Relaxed structures: PbBi2Te4 on HfNBr

In the stack, the two sheets are strained by up to about 3% to share a cell.

The stack (Bi18Br26Hf26N26Pb9Te36), relaxed in r2SCAN+rVV10:
141
Lattice="13.1398 0 0 -6.5699 11.3794 0 0 0 35.4689" pbc="T T F"
Br 2.022 0.584 7.024
Br 11.623 1.459 7.024
Br 8.086 2.334 7.025
Br 4.548 3.21 7.025
Br 1.011 4.085 7.025
Br -2.527 4.96 7.025
Br 7.076 5.836 7.025
Br 3.538 6.711 7.025
Br 0 7.586 7.025
Br -3.537 8.461 7.025
Br 6.065 9.336 7.024
Br 2.526 10.212 7.025
Br -1.011 11.088 7.025
Hf 0 0 8.984
Hf 9.601 0.876 8.984
Hf 6.065 1.751 8.986
Hf 2.528 2.626 8.985
Hf -1.01 3.503 8.984
Hf 8.591 4.377 8.986
Hf 5.054 5.252 8.986
Hf 1.516 6.128 8.986
Hf -2.021 7.003 8.986
Hf 7.581 7.878 8.985
Hf 4.042 8.753 8.985
Hf 0.505 9.628 8.986
Hf -3.031 10.503 8.985
N 7.579 0.291 9.405
N 4.044 1.166 9.404
N 0.506 2.043 9.403
N 10.108 2.919 9.403
N 6.57 3.793 9.406
N 3.032 4.669 9.406
N -0.505 5.545 9.405
N 9.097 6.419 9.406
N 5.559 7.294 9.404
N 2.02 8.169 9.405
N -1.516 9.044 9.405
N -5.053 9.92 9.403
N 4.548 10.795 9.402
N 0.001 -0.001 11.116
N 9.6 0.877 11.118
N 6.065 1.752 11.123
N 2.529 2.626 11.12
N -1.01 3.504 11.119
N 8.591 4.378 11.122
N 5.054 5.251 11.123
N 1.516 6.127 11.123
N -2.021 7.004 11.123
N 7.58 7.876 11.121
N 4.04 8.752 11.119
N 0.504 9.628 11.123
N -3.03 10.503 11.121
Hf 7.581 0.292 11.54
Hf 4.044 1.166 11.54
Hf 0.506 2.042 11.535
Hf 10.108 2.919 11.537
Hf 6.57 3.793 11.542
Hf 3.032 4.668 11.541
Hf -0.505 5.544 11.541
Hf 9.097 6.419 11.541
Hf 5.558 7.295 11.54
Hf 2.021 8.17 11.541
Hf -1.516 9.045 11.542
Hf -5.054 9.92 11.537
Hf 4.548 10.796 11.534
Br 2.016 0.573 13.489
Br 11.63 1.46 13.475
Br 8.095 2.339 13.502
Br 4.548 3.205 13.511
Br 1.016 4.076 13.499
Br -2.518 4.959 13.504
Br 7.073 5.838 13.511
Br 3.534 6.715 13.508
Br 0.001 7.587 13.513
Br -3.545 8.459 13.507
Br 6.054 9.341 13.487
Br 2.527 10.224 13.495
Br -1.012 11.087 13.51
Te 2.504 1.444 17.119
Te 6.875 1.431 17.109
Te 11.254 1.434 17.131
Te 0.305 5.234 17.111
Te 4.692 5.227 17.106
Te 9.066 5.227 17.108
Te -1.877 9.021 17.105
Te 2.5 9.011 17.114
Te 6.89 9.017 17.121
Bi 0.312 0.169 18.818
Bi 4.694 0.169 18.81
Bi 9.067 0.169 18.815
Bi -1.882 3.968 18.814
Bi 2.5 3.965 18.811
Bi 6.88 3.965 18.808
Bi -4.068 7.756 18.812
Bi 0.309 7.755 18.811
Bi 4.688 7.753 18.812
Te 0.31 2.699 20.85
Te 4.689 2.699 20.85
Te 9.07 2.698 20.85
Te 4.69 10.285 20.849
Te -1.879 6.491 20.853
Te 2.501 6.494 20.852
Te 6.881 6.491 20.851
Te -4.07 10.284 20.851
Te 0.308 10.285 20.853
Pb 2.5 1.434 22.804
Pb 6.88 1.434 22.804
Pb 11.26 1.435 22.804
Pb 0.309 5.228 22.804
Pb 4.69 5.227 22.804
Pb 9.07 5.228 22.804
Pb -1.88 9.021 22.803
Pb 2.499 9.02 22.804
Pb 6.881 9.021 22.804
Te 0.309 0.17 24.757
Te 4.69 0.17 24.757
Te 9.071 0.17 24.757
Te -1.88 3.963 24.757
Te 2.5 3.963 24.757
Te 6.881 3.963 24.757
Te -4.071 7.756 24.757
Te 0.311 7.757 24.757
Te 4.69 7.757 24.757
Bi 0.31 2.698 26.797
Bi 4.69 2.699 26.797
Bi 9.07 2.698 26.797
Bi -1.88 6.492 26.797
Bi 2.5 6.492 26.797
Bi 6.88 6.492 26.797
Bi -4.07 10.285 26.797
Bi 0.31 10.285 26.797
Bi 4.69 10.285 26.797
Te 2.5 1.434 28.495
Te 6.88 1.435 28.495
Te 11.26 1.435 28.496
Te 0.31 5.227 28.495
Te 4.69 5.227 28.495
Te 9.069 5.227 28.495
Te -1.88 9.021 28.496
Te 2.5 9.021 28.495
Te 6.88 9.021 28.496
